Relaxed point defects in Bi2Sn2O7 (Fd-3m)

Each is one defect in a periodic cell, named by the atoms that it adds and removes. Nearby atoms may have rearranged, and its site needn't be the most stable one. Unless it was free, the lattice is the bulk crystal's, which may come from another functional.

One O vacancy (Bi16O55Sn16, charge +2), loosely relaxed in r2SCAN:
87
Lattice="0 10.6251 0 -10.6251 0 0 0 0 10.6251" pbc="T T T"
Sn -5.314 0.004 0
Bi -2.596 8.183 0.207
Bi -7.853 2.79 0.393
O -1.354 4.049 0.812
O -6.736 9.408 0.854
O -9.157 4.547 1.205
O -6.074 1.45 1.255
O -3.94 6.64 1.303
O -0.861 6.646 1.315
O -7.044 6.669 1.33
O -3.93 9.775 1.253
O -1.893 1.404 1.434
O -3.907 3.553 1.4
O -9.217 8.682 1.428
O -1.408 9.225 1.837
O -6.7 3.919 1.88
Bi -2.586 5.121 2.44
Bi -8.109 10.294 2.51
Sn -7.951 5.373 2.64
Sn -5.26 2.686 2.683
Sn -0.043 7.949 2.688
Sn -2.698 10.602 2.675
Bi -0.132 2.291 2.777
Bi -5.285 7.768 2.825
O -4.06 1.25 3.531
O -9.363 6.58 3.508
O -1.193 3.757 3.818
O -6.8 9.352 3.849
O -1.262 0.785 3.913
O -6.576 6.177 3.927
O -9.788 9.374 3.896
O -6.575 1.846 4.045
O -4.447 3.992 4.018
O -8.778 4.073 4.019
O -3.529 9.283 3.99
O -1.271 7.095 4.067
O -9.393 1.442 4.532
O -4.053 6.699 4.481
Bi -10.475 5.354 5.042
Bi -5.361 0.214 5.098
Sn -7.959 2.686 5.31
Sn -5.332 5.311 5.342
Sn -2.657 7.951 5.306
Sn -10.604 10.618 5.354
Bi -2.711 2.863 5.523
Bi -7.869 8.039 5.572
O -6.697 4.047 6.2
O -1.363 9.337 6.154
O -7.106 1.345 6.647
O -4.037 1.344 6.624
O -0.921 1.331 6.623
O -3.927 4.504 6.591
O -9.307 6.554 6.636
O -6.146 6.724 6.594
O -9.224 9.726 6.571
O -9.276 3.52 6.688
O -1.826 6.707 6.726
O -3.908 8.833 6.701
O -1.438 3.921 7.129
O -6.7 9.224 7.135
Bi -2.713 10.47 7.784
Sn -0.06 2.662 7.928
Bi -8.132 5.063 7.945
Sn -7.964 10.612 7.935
Sn -2.668 5.325 7.992
Bi -0.117 7.742 8.004
Sn -5.28 7.99 7.963
Bi -5.406 2.456 8.147
O -9.411 1.232 8.671
O -4.048 6.587 8.811
O -6.596 0.829 9.222
O -9.819 4.023 9.214
O -1.261 6.176 9.234
O -3.512 4.024 9.333
O -4.445 9.34 9.269
O -1.234 1.811 9.403
O -6.541 7.162 9.36
O -8.808 9.396 9.377
O -1.18 9.449 9.364
O -6.797 3.812 9.529
O -4.033 1.39 9.743
O -9.306 6.688 9.714
Bi -10.487 0.171 10.289
Bi -5.256 5.523 10.434
Sn -2.668 2.659 10.614
Sn -10.595 5.335 10.611
Sn -7.945 7.956 10.597

One O vacancy (Bi16O55Sn16), loosely relaxed in r2SCAN:
87
Lattice="0 10.6251 0 -10.6251 0 0 0 0 10.6251" pbc="T T T"
Sn -5.297 0.016 0.006
Sn -10.62 5.314 0.013
Bi -2.516 8.067 0.245
Bi -7.881 2.733 0.27
O -1.227 3.896 0.832
O -6.577 9.26 0.82
O -6.151 1.407 1.24
O -0.829 6.71 1.249
O -3.949 3.508 1.339
O -9.228 4.48 1.285
O -4.061 6.622 1.332
O -3.93 9.783 1.288
O -1.843 1.36 1.383
O -7.155 6.722 1.404
O -9.257 8.814 1.373
O -6.723 3.908 1.834
O -1.397 9.222 1.85
Bi -0.181 2.496 2.484
Bi -5.57 7.92 2.518
Sn -5.297 2.659 2.628
Sn -10.617 7.954 2.648
Sn -7.956 5.321 2.665
Bi -8.282 10.582 2.721
Sn -2.654 10.61 2.674
Bi -2.855 5.262 2.816
O -4.064 1.252 3.452
O -9.367 6.567 3.476
O -1.27 0.844 3.924
O -4.481 4.053 3.897
O -6.585 6.161 3.939
O -6.78 9.349 3.931
O -9.819 9.384 3.892
O -6.582 1.847 4.014
O -1.35 3.959 4.002
O -1.279 7.132 4.019
O -8.781 4.058 4.052
O -3.49 9.377 4.078
O -9.227 1.29 4.473
O -3.898 6.582 4.48
Bi -5.218 0.111 5.041
Bi -10.465 5.358 5.08
Sn -10.621 0.015 5.33
Sn -7.954 2.674 5.307
Sn -5.304 5.311 5.325
Sn -2.642 7.98 5.309
Bi -7.833 8.035 5.549
Bi -2.508 2.727 5.551
O -6.572 3.945 6.175
O -1.273 9.274 6.169
O -4.063 1.287 6.636
O -0.815 1.414 6.569
O -3.903 4.474 6.579
O -6.131 6.715 6.56
O -9.232 9.784 6.584
O -7.133 1.379 6.701
O -9.247 3.512 6.684
O -9.329 6.627 6.669
O -1.803 6.706 6.71
O -3.922 8.784 6.717
O -1.39 3.903 7.164
O -6.711 9.209 7.156
Bi -5.54 2.517 7.902
Bi -0.203 7.87 7.898
Sn -10.598 2.656 7.97
Sn -2.644 5.315 7.958
Sn -5.31 7.946 7.982
Bi -2.871 10.488 8.039
Sn -7.966 10.612 7.967
Bi -8.157 5.221 8.104
O -9.339 1.27 8.791
O -4.056 6.548 8.789
O -6.578 0.824 9.229
O -9.772 4.038 9.245
O -1.27 6.149 9.241
O -4.474 9.346 9.236
O -6.604 7.111 9.332
O -1.226 1.825 9.369
O -6.747 3.889 9.391
O -3.464 4.063 9.369
O -1.344 9.324 9.359
O -8.795 9.393 9.385
O -3.923 1.293 9.758
O -9.247 6.606 9.769
Bi -10.476 0.146 10.433
Bi -5.142 5.332 10.411
Sn -2.647 2.653 10.608
Sn -7.971 7.981 10.605

One O vacancy (Bi16O55Sn16, charge -2), loosely relaxed in r2SCAN:
87
Lattice="0 10.6251 0 -10.6251 0 0 0 0 10.6251" pbc="T T T"
Sn -5.343 0.029 0.011
Sn -7.966 7.992 0.001
Bi -2.629 8.139 0.28
Bi -8.025 2.813 0.371
O -1.38 4.082 0.751
O -6.733 9.411 0.796
O -6.106 1.456 1.241
O -9.122 4.72 1.153
O -1.84 1.308 1.335
O -0.873 6.674 1.289
O -3.933 9.812 1.254
O -3.886 3.477 1.386
O -7.082 6.745 1.392
O -3.932 6.68 1.388
O -9.305 8.744 1.393
O -6.723 3.943 1.87
O -1.454 9.191 1.901
Bi -10.438 2.031 2.47
Bi -2.611 5.043 2.495
Sn -5.307 2.69 2.64
Bi -8.317 10.451 2.562
Sn -2.688 0.004 2.685
Sn -7.945 5.378 2.655
Sn -0.055 7.93 2.687
Bi -5.364 7.809 2.841
O -4.088 1.263 3.46
O -9.389 6.562 3.479
O -4.471 4.045 3.92
O -6.579 6.174 3.947
O -6.559 1.877 4.05
O -1.297 3.897 3.953
O -8.741 4.087 4.05
O -9.82 9.283 3.992
O -3.552 9.311 4.012
O -1.448 0.768 4.107
O -1.299 7.097 4.067
O -6.68 9.256 4.088
O -9.279 1.325 4.508
O -4.079 6.733 4.521
Bi -10.501 5.292 5.031
Bi -5.334 0.197 5.077
Sn -7.953 2.668 5.303
Sn -5.301 5.293 5.327
Sn -2.668 7.973 5.307
Bi -2.471 2.679 5.436
Sn -0.021 10.617 5.351
Bi -7.931 8.117 5.556
O -6.689 4.042 6.17
O -1.365 9.317 6.201
O -3.942 1.234 6.637
O -7.093 1.348 6.637
O -0.81 1.405 6.602
O -3.946 4.449 6.582
O -9.386 6.607 6.645
O -6.179 6.65 6.639
O -9.219 9.809 6.578
O -9.244 3.5 6.684
O -1.88 6.699 6.716
O -3.94 8.79 6.732
O -1.392 3.92 7.123
O -6.738 9.194 7.19
Bi -8.011 5.136 7.864
Sn -2.689 5.28 7.947
Bi -2.809 10.412 7.904
Sn -7.945 0.032 7.962
Sn 0.001 2.694 7.976
Bi -0.156 7.729 7.999
Sn -5.325 7.947 7.981
Bi -5.326 2.508 8.086
O -9.352 1.284 8.737
O -4.069 6.547 8.812
O -6.541 0.851 9.184
O -6.491 4.104 9.165
O -1.282 6.136 9.191
O -9.778 4.045 9.25
O -3.506 3.986 9.312
O -4.482 9.329 9.263
O -1.223 1.832 9.369
O -6.577 7.128 9.387
O -8.789 9.429 9.382
O -1.235 9.364 9.412
O -3.989 1.352 9.746
O -9.358 6.772 9.731
Bi -10.482 0.122 10.367
Bi -5.273 5.469 10.42
Sn -2.63 2.638 10.603
Sn -10.611 5.364 10.592

One O vacancy (Bi16O55Sn16, charge -4), loosely relaxed in r2SCAN:
87
Lattice="0 10.6251 0 -10.6251 0 0 0 0 10.6251" pbc="T T T"
Sn -2.63 2.631 0.02
Sn -10.617 5.264 0.028
Bi -2.696 8.146 0.158
Bi -7.962 2.806 0.307
O -6.521 9.162 0.716
O -1.329 3.971 0.85
O -9.492 8.556 1.141
O -5.923 1.493 1.166
O -3.964 3.566 1.321
O -9.207 4.554 1.319
O -3.942 9.775 1.288
O -1.913 1.351 1.429
O -0.904 6.556 1.364
O -7.167 6.728 1.423
O -3.99 6.699 1.362
O -1.43 9.205 1.85
O -6.661 3.984 1.889
Bi -8.484 0.552 2.094
Bi -5.597 7.988 2.528
Sn -0.036 7.931 2.649
Bi -0.124 2.332 2.719
Sn -5.273 2.689 2.654
Sn -7.951 5.344 2.703
Bi -2.594 5.391 2.703
Sn -2.682 10.582 2.69
O -4.079 1.234 3.467
O -9.347 6.603 3.524
O -6.572 6.181 3.948
O -6.72 9.401 3.858
O -1.323 0.782 3.969
O -4.417 3.966 4.01
O -1.382 7.114 3.969
O -6.523 1.937 4.121
O -8.77 4.084 4.092
O -9.912 9.177 4.097
O -3.532 9.34 4.062
O -1.413 4.148 4.179
O -3.928 6.592 4.514
O -9.489 1.52 4.72
Bi -5.331 0.119 5.025
Bi -10.387 5.253 5.236
Sn -5.296 5.313 5.295
Sn -2.672 7.964 5.326
Bi -8.121 8.265 5.26
Sn -0.037 0.008 5.354
Sn -7.973 2.678 5.363
Bi -2.661 2.863 5.505
O -6.659 4.041 6.172
O -1.367 9.32 6.187
O -9.208 9.813 6.537
O -3.999 1.275 6.589
O -3.909 4.458 6.598
O -9.182 6.687 6.58
O -0.907 1.283 6.718
O -7.121 1.375 6.701
O -9.309 3.558 6.699
O -6.076 6.551 6.724
O -1.782 6.682 6.711
O -3.933 8.762 6.714
O -6.682 9.217 7.119
O -1.39 3.908 7.167
Bi -7.75 5.374 7.895
Sn -7.943 10.587 7.943
Bi -2.589 10.569 7.885
Bi -5.41 2.391 8.035
Sn -10.615 2.632 8.017
Sn -2.648 5.315 7.972
Bi -0.116 7.704 8.046
Sn -5.299 7.976 7.985
O -9.331 1.215 8.731
O -4.01 6.577 8.85
O -6.549 0.777 9.198
O -6.412 4.069 9.163
O -1.243 6.104 9.235
O -1.427 9.097 9.162
O -1.338 1.804 9.317
O -6.657 7.077 9.264
O -8.764 9.298 9.303
O -4.432 9.267 9.323
O -9.826 3.88 9.395
O -3.446 4.05 9.372
O -3.971 1.345 9.724
O -9.303 6.582 9.726
Bi -5.055 5.233 10.498
Bi -10.309 10.554 10.534
Sn -5.287 0.002 10.612
Sn -7.981 7.91 10.589

One O vacancy (Bi16O55Sn16, charge -3, atomic moments summing to 0.8 μB), loosely relaxed in r2SCAN:
87
Lattice="0 10.6251 0 -10.6251 0 0 0 0 10.6251" pbc="T T T"
Sn -5.349 0.029 0.022
Sn -7.982 8.002 0.008
Bi -2.641 8.119 0.283
Bi -8.03 2.819 0.354
O -1.409 4.096 0.726
O -6.73 9.403 0.808
O -9.099 4.755 1.129
O -1.952 1.226 1.237
O -6.104 1.428 1.286
O -0.875 6.676 1.291
O -3.973 9.774 1.285
O -3.895 3.476 1.388
O -3.966 6.635 1.423
O -7.074 6.743 1.383
O -9.299 8.74 1.41
O -6.693 3.971 1.859
O -1.449 9.198 1.89
Bi -10.245 2.061 2.257
Bi -2.614 5.027 2.502
Bi -8.25 10.439 2.602
Sn -2.688 0.01 2.678
Sn -5.308 2.697 2.653
Sn -7.935 5.381 2.658
Sn -0.052 7.935 2.685
Bi -5.339 7.822 2.855
O -4.066 1.287 3.484
O -9.394 6.555 3.471
O -1.265 3.89 3.921
O -4.475 4.069 3.912
O -6.585 6.188 3.96
O -9.827 9.291 3.979
O -3.549 9.31 4.009
O -1.473 0.745 4.137
O -6.543 1.885 4.071
O -8.718 4.098 4.07
O -1.3 7.112 4.068
O -6.642 9.248 4.137
O -4.078 6.746 4.542
O -9.196 1.239 4.607
Bi -10.498 5.28 5.021
Bi -5.32 0.214 5.109
Sn -7.955 2.658 5.321
Sn -5.304 5.299 5.332
Sn -2.661 7.989 5.318
Sn -0.001 10.613 5.349
Bi -2.406 2.598 5.374
Bi -7.917 8.109 5.584
O -6.692 4.045 6.178
O -1.352 9.32 6.215
O -3.943 1.287 6.619
O -0.801 1.416 6.587
O -3.985 4.47 6.613
O -9.38 6.599 6.634
O -6.188 6.667 6.642
O -9.239 9.771 6.622
O -7.078 1.353 6.668
O -9.249 3.509 6.687
O -1.887 6.709 6.722
O -3.944 8.808 6.736
O -1.388 3.934 7.113
O -6.729 9.208 7.199
Bi -8.034 5.144 7.87
Sn -2.694 5.28 7.944
Bi -2.823 10.419 7.941
Sn -7.958 0.033 7.985
Sn -0.009 2.705 7.972
Bi -0.17 7.761 8.001
Sn -5.322 7.952 7.99
Bi -5.327 2.534 8.076
O -9.364 1.301 8.743
O -4.067 6.56 8.828
O -6.558 0.855 9.21
O -9.782 4.053 9.247
O -6.518 4.111 9.179
O -1.291 6.138 9.193
O -1.267 1.837 9.329
O -3.524 3.98 9.3
O -4.489 9.336 9.27
O -6.584 7.14 9.39
O -1.385 9.266 9.351
O -8.781 9.424 9.389
O -4.017 1.352 9.731
O -9.362 6.773 9.728
Bi -10.555 0.184 10.401
Bi -5.306 5.487 10.445
Sn -2.658 2.639 10.594
Sn -10.619 5.37 10.59

One O vacancy (Bi16O55Sn16, charge -1, atomic moments summing to 0.7 μB), relaxed in r2SCAN:
87
Lattice="0 10.6251 0 -10.6251 0 0 0 0 10.6251" pbc="T T T"
Sn -5.327 0.01 0.006
Bi -7.922 2.743 0.315
Bi -2.595 8.115 0.26
O -1.362 4.052 0.794
O -6.74 9.419 0.822
O -6.089 1.446 1.243
O -9.183 4.546 1.217
O -3.926 9.797 1.246
O -0.854 6.679 1.286
O -1.843 1.347 1.374
O -3.887 3.492 1.393
O -3.964 6.633 1.382
O -7.108 6.704 1.357
O -9.292 8.778 1.386
O -6.708 3.926 1.846
O -1.433 9.207 1.867
Bi -2.658 5.06 2.512
Bi -8.256 10.501 2.508
Bi -0.005 2.201 2.638
Sn -7.955 5.343 2.636
Sn -5.292 2.686 2.65
Sn -0.037 7.951 2.677
Sn -2.692 10.616 2.67
Bi -5.369 7.797 2.833
O -4.076 1.255 3.471
O -9.382 6.556 3.456
O -1.276 3.844 3.931
O -4.459 4.045 3.932
O -6.578 6.16 3.917
O -1.309 0.796 3.958
O -6.564 1.869 4.043
O -8.758 4.066 4.036
O -9.81 9.302 3.976
O -6.699 9.298 4.02
O -3.524 9.32 4.018
O -1.276 7.106 4.069
O -9.321 1.364 4.474
O -4.066 6.731 4.501
Bi -10.503 5.349 5.027
Bi -5.331 0.193 5.08
Sn -7.956 2.667 5.301
Sn -5.311 5.31 5.323
Sn -2.656 7.968 5.309
Sn -0.006 10.619 5.343
Bi -2.536 2.763 5.515
Bi -7.929 8.139 5.536
O -6.687 4.048 6.168
O -1.377 9.349 6.179
O -3.958 1.263 6.643
O -7.103 1.35 6.64
O -0.824 1.398 6.594
O -3.92 4.471 6.563
O -9.355 6.584 6.621
O -6.167 6.674 6.616
O -9.215 9.812 6.571
O -9.241 3.492 6.691
O -1.856 6.7 6.72
O -3.926 8.793 6.725
O -1.408 3.912 7.151
O -6.729 9.215 7.17
Bi -8.038 5.103 7.86
Bi -2.776 10.4 7.885
Sn -7.952 0.03 7.963
Sn -0.001 2.676 7.978
Sn -2.684 5.302 7.967
Bi -0.129 7.725 8.044
Sn -5.323 7.961 7.967
Bi -5.334 2.489 8.118
O -9.349 1.282 8.764
O -4.074 6.558 8.804
O -6.569 0.863 9.218
O -9.778 4.046 9.235
O -1.274 6.135 9.219
O -4.483 9.341 9.247
O -6.6 3.996 9.285
O -3.511 3.995 9.312
O -1.217 1.829 9.392
O -6.571 7.152 9.383
O -1.259 9.313 9.384
O -8.797 9.41 9.367
O -4.006 1.37 9.759
O -9.348 6.742 9.759
Bi -10.481 0.13 10.409
Bi -5.296 5.491 10.424
Sn -2.637 2.649 10.602
Sn -10.599 5.332 10.616
Sn -7.968 7.998 10.621

One O vacancy (Bi16O55Sn16, charge +1, atomic moments summing to 0.6 μB), loosely relaxed in r2SCAN:
87
Lattice="0 10.6251 0 -10.6251 0 0 0 0 10.6251" pbc="T T T"
Sn -5.321 0.002 0.004
Bi -2.621 8.189 0.199
Bi -7.862 2.77 0.347
O -1.358 4.048 0.807
O -6.735 9.403 0.849
O -9.183 4.511 1.224
O -6.097 1.429 1.27
O -3.965 6.647 1.319
O -0.857 6.642 1.314
O -7.077 6.662 1.319
O -3.928 9.792 1.255
O -1.864 1.387 1.407
O -3.902 3.531 1.397
O -9.244 8.725 1.402
O -1.411 9.227 1.827
O -6.702 3.913 1.863
Bi -2.602 5.123 2.443
Bi -8.118 10.341 2.514
Sn -7.954 5.357 2.635
Sn -5.265 2.684 2.673
Sn -0.043 7.956 2.672
Sn -2.684 10.612 2.672
Bi -0.103 2.316 2.754
Bi -5.296 7.79 2.848
O -4.052 1.255 3.512
O -9.367 6.576 3.478
O -1.227 3.82 3.846
O -1.247 0.795 3.903
O -6.578 6.17 3.916
O -6.749 9.34 3.922
O -9.792 9.361 3.901
O -6.567 1.854 4.044
O -4.45 3.999 4.006
O -8.78 4.063 4.016
O -3.515 9.288 3.986
O -1.268 7.104 4.062
O -9.36 1.418 4.501
O -4.054 6.709 4.485
Bi -10.49 5.376 5.032
Bi -5.35 0.221 5.102
Sn -7.955 2.683 5.305
Sn -5.333 5.315 5.332
Sn -2.651 7.957 5.304
Sn -10.598 10.621 5.337
Bi -2.693 2.871 5.508
Bi -7.866 8.069 5.572
O -1.363 9.348 6.146
O -6.699 4.055 6.189
O -7.106 1.344 6.638
O -4.008 1.344 6.633
O -0.884 1.33 6.621
O -3.922 4.507 6.577
O -9.312 6.558 6.636
O -6.14 6.727 6.591
O -9.215 9.756 6.568
O -9.265 3.5 6.69
O -1.831 6.704 6.721
O -3.904 8.83 6.705
O -1.428 3.919 7.127
O -6.698 9.232 7.15
Bi -2.678 10.46 7.782
Sn -7.962 0.009 7.943
Sn -0.047 2.66 7.941
Bi -8.117 5.065 7.913
Sn -2.668 5.318 7.988
Bi -0.117 7.736 8.028
Sn -5.28 7.991 7.966
Bi -5.361 2.47 8.159
O -9.382 1.26 8.722
O -4.053 6.578 8.805
O -6.588 0.845 9.226
O -9.806 4.031 9.215
O -1.261 6.159 9.231
O -3.515 4.005 9.315
O -4.45 9.331 9.282
O -1.226 9.387 9.342
O -1.237 1.82 9.393
O -6.549 7.161 9.36
O -8.799 9.396 9.366
O -6.756 3.852 9.48
O -9.319 6.699 9.735
O -4.039 1.391 9.763
Bi -10.49 0.158 10.332
Bi -5.285 5.534 10.439
Sn -2.659 2.656 10.61
Sn -10.594 5.328 10.615
Sn -7.953 7.97 10.599

One O vacancy (Bi16O55Sn16, charge +2), loosely relaxed in HSE06:
87
Lattice="0 10.6251 0 -10.6251 0 0 0 0 10.6251" pbc="T T T"
Sn -2.664 2.64 0.008
Sn -5.363 10.623 0.013
Bi -2.761 8.311 0.126
Bi -7.816 2.789 0.422
O -1.352 4.044 0.769
O -6.765 9.413 0.879
O -9.132 4.532 1.197
O -6.078 1.464 1.253
O -7.064 6.636 1.281
O -3.976 6.747 1.282
O -3.942 9.829 1.265
O -3.877 3.551 1.416
O -0.825 6.546 1.37
O -9.229 8.678 1.431
O -1.891 1.41 1.462
O -1.437 9.213 1.819
O -6.689 3.918 1.899
Bi -2.482 5.182 2.335
Bi -8.143 10.255 2.539
Sn -7.949 5.379 2.642
Sn -5.232 2.682 2.671
Sn -0.076 7.95 2.664
Sn -2.686 10.593 2.704
Bi -0.165 2.273 2.753
Bi -5.214 7.805 2.922
O -4.056 1.244 3.537
O -9.371 6.586 3.49
O -1.182 3.817 3.717
O -1.252 0.797 3.919
O -6.57 6.182 3.911
O -9.81 9.368 3.874
O -6.835 9.361 3.909
O -6.567 1.862 4.036
O -8.775 4.092 4.028
O -3.51 9.218 3.956
O -4.495 3.938 4.093
O -1.27 7.096 4.078
O -9.394 1.449 4.507
O -4.065 6.694 4.502
Bi -10.465 5.371 4.995
Bi -5.432 0.306 5.161
Sn -7.967 2.682 5.286
Sn -5.367 5.321 5.342
Sn -2.662 7.931 5.33
Sn -10.57 10.618 5.327
Bi -2.826 2.96 5.456
Bi -7.85 8.048 5.621
O -1.382 9.372 6.09
O -6.753 4.078 6.181
O -7.121 1.298 6.566
O -3.99 1.409 6.584
O -3.948 4.527 6.584
O -6.133 6.74 6.597
O -9.199 9.736 6.551
O -0.867 1.25 6.677
O -9.271 3.464 6.699
O -9.301 6.496 6.658
O -1.839 6.7 6.747
O -3.879 8.83 6.731
O -1.463 3.889 7.13
O -6.692 9.216 7.162
Bi -2.542 10.531 7.642
Sn -7.952 0.011 7.925
Sn -0.078 2.662 7.943
Bi -8.128 4.982 7.883
Sn -2.673 5.3 8.001
Sn -5.251 7.988 7.968
Bi -0.108 7.648 8.061
Bi -5.268 2.496 8.293
O -9.401 1.237 8.682
O -4.053 6.559 8.831
O -6.57 0.823 9.199
O -9.818 4.024 9.198
O -1.246 6.124 9.229
O -3.516 3.924 9.275
O -1.161 9.471 9.289
O -1.243 1.795 9.407
O -6.548 7.177 9.368
O -4.485 9.248 9.397
O -8.791 9.41 9.369
O -6.751 3.781 9.559
O -9.346 6.731 9.745
O -4.055 1.382 9.804
Bi -10.466 0.146 10.246
Bi -5.358 5.626 10.492
Sn -10.563 5.313 10.607
Sn -7.957 7.974 10.601

One O vacancy (Bi16O55Sn16, charge +1, atomic moments summing to 0.6 μB), loosely relaxed in HSE06:
87
Lattice="0 10.6251 0 -10.6251 0 0 0 0 10.6251" pbc="T T T"
Sn -2.65 2.639 0.003
Sn -5.36 10.62 0.009
Bi -2.736 8.286 0.14
Bi -7.812 2.764 0.38
O -1.36 4.051 0.771
O -6.763 9.411 0.863
O -9.165 4.504 1.215
O -6.094 1.449 1.259
O -7.105 6.627 1.266
O -4 6.73 1.298
O -3.935 9.837 1.258
O -1.865 1.401 1.441
O -3.875 3.532 1.411
O -0.835 6.574 1.355
O -9.257 8.725 1.398
O -1.431 9.223 1.813
O -6.694 3.913 1.891
Bi -2.522 5.161 2.352
Bi -8.158 10.311 2.534
Sn -7.957 5.361 2.635
Bi -0.132 2.289 2.734
Sn -5.243 2.681 2.666
Sn -0.068 7.959 2.652
Sn -2.678 10.606 2.691
Bi -5.225 7.834 2.934
O -4.056 1.245 3.514
O -9.373 6.585 3.466
O -1.227 3.856 3.75
O -1.245 0.801 3.911
O -6.572 6.177 3.898
O -3.499 9.229 3.95
O -9.814 9.369 3.873
O -6.563 1.866 4.038
O -8.78 4.085 4.029
O -6.757 9.327 4.01
O -4.478 3.958 4.06
O -1.258 7.119 4.08
O -9.368 1.429 4.48
O -4.062 6.709 4.503
Bi -10.477 5.386 4.991
Bi -5.422 0.297 5.165
Sn -10.571 0.001 5.32
Sn -7.967 2.679 5.284
Sn -5.36 5.321 5.325
Sn -2.654 7.946 5.323
Bi -2.78 2.941 5.464
Bi -7.827 8.08 5.609
O -1.376 9.377 6.09
O -6.75 4.086 6.161
O -9.19 9.769 6.544
O -7.122 1.301 6.564
O -3.961 1.398 6.608
O -3.94 4.528 6.571
O -6.121 6.748 6.583
O -0.848 1.264 6.67
O -9.257 3.446 6.705
O -9.324 6.462 6.664
O -1.847 6.701 6.736
O -3.88 8.832 6.724
O -1.447 3.893 7.124
O -6.69 9.227 7.172
Bi -2.548 10.509 7.667
Sn -7.955 0.028 7.933
Bi -8.133 4.99 7.865
Sn -0.064 2.654 7.955
Sn -2.672 5.301 7.994
Sn -5.253 7.992 7.969
Bi -0.116 7.657 8.062
Bi -5.25 2.513 8.292
O -9.378 1.258 8.73
O -4.058 6.555 8.817
O -6.571 0.834 9.206
O -9.82 4.042 9.195
O -1.25 6.124 9.225
O -3.499 3.92 9.264
O -1.205 9.388 9.287
O -1.239 1.805 9.405
O -6.551 7.187 9.367
O -4.474 9.265 9.371
O -8.789 9.41 9.359
O -6.708 3.81 9.522
O -4.056 1.391 9.817
O -9.355 6.739 9.757
Bi -10.462 0.114 10.293
Bi -5.379 5.628 10.499
Sn -10.569 5.318 10.617
Sn -7.965 7.987 10.6

One O vacancy (Bi16O55Sn16), loosely relaxed in HSE06:
87
Lattice="0 10.6251 0 -10.6251 0 0 0 0 10.6251" pbc="T T T"
Sn -5.288 0.015 0.007
Sn -10.62 5.307 0.007
Bi -7.854 2.761 0.329
Bi -2.504 8.081 0.27
O -1.196 3.868 0.792
O -6.547 9.243 0.817
O -6.097 1.419 1.229
O -9.175 4.492 1.239
O -0.801 6.706 1.236
O -1.863 1.331 1.345
O -4.141 6.632 1.323
O -3.899 9.779 1.266
O -3.926 3.501 1.353
O -7.142 6.72 1.399
O -9.216 8.775 1.413
O -1.383 9.202 1.841
O -6.708 3.894 1.855
Bi -0.186 2.408 2.417
Bi -5.589 7.881 2.5
Sn -5.27 2.653 2.629
Sn -10.613 7.933 2.648
Sn -7.945 5.314 2.66
Bi -8.312 10.501 2.74
Sn -2.642 10.59 2.67
Bi -2.87 5.26 2.862
O -4.039 1.244 3.458
O -9.363 6.543 3.463
O -1.217 0.796 3.865
O -4.464 4.049 3.903
O -6.56 6.142 3.911
O -6.884 9.348 3.91
O -9.806 9.355 3.904
O -6.526 1.847 4.047
O -8.758 4.057 4.049
O -1.26 7.129 4.025
O -3.461 9.375 4.08
O -1.51 4.117 4.197
O -9.183 1.256 4.47
O -3.875 6.568 4.48
Bi -5.221 0.135 5.001
Bi -10.433 5.351 5.066
Sn -10.611 0.019 5.321
Sn -7.949 2.671 5.295
Sn -5.303 5.313 5.322
Sn -2.631 7.98 5.301
Bi -2.522 2.816 5.599
Bi -7.841 8.068 5.599
O -6.541 3.917 6.146
O -1.236 9.252 6.149
O -0.78 1.431 6.533
O -6.106 6.729 6.536
O -3.876 4.497 6.571
O -9.216 9.786 6.58
O -4.222 1.261 6.653
O -7.17 1.388 6.723
O -9.243 3.517 6.664
O -9.366 6.67 6.703
O -1.803 6.716 6.72
O -3.895 8.77 6.727
O -1.402 3.895 7.192
O -6.715 9.205 7.158
Bi -5.606 2.493 7.878
Sn -10.587 2.653 7.942
Bi -0.251 7.883 7.866
Sn -2.633 5.324 7.976
Sn -5.303 7.943 7.964
Sn -7.971 10.598 7.992
Bi -2.94 10.491 8.053
Bi -8.211 5.247 8.152
O -9.346 1.271 8.79
O -4.05 6.556 8.788
O -6.559 0.81 9.214
O -9.795 4.061 9.204
O -1.252 6.163 9.234
O -4.482 9.358 9.215
O -6.581 7.122 9.333
O -1.216 1.825 9.357
O -3.445 4.087 9.385
O -8.787 9.394 9.403
O -1.44 9.354 9.373
O -6.855 3.9 9.454
O -3.899 1.28 9.753
O -9.21 6.58 9.785
Bi -10.545 0.218 10.387
Bi -5.113 5.375 10.397
Sn -2.649 2.666 10.6
Sn -7.959 7.988 10.597
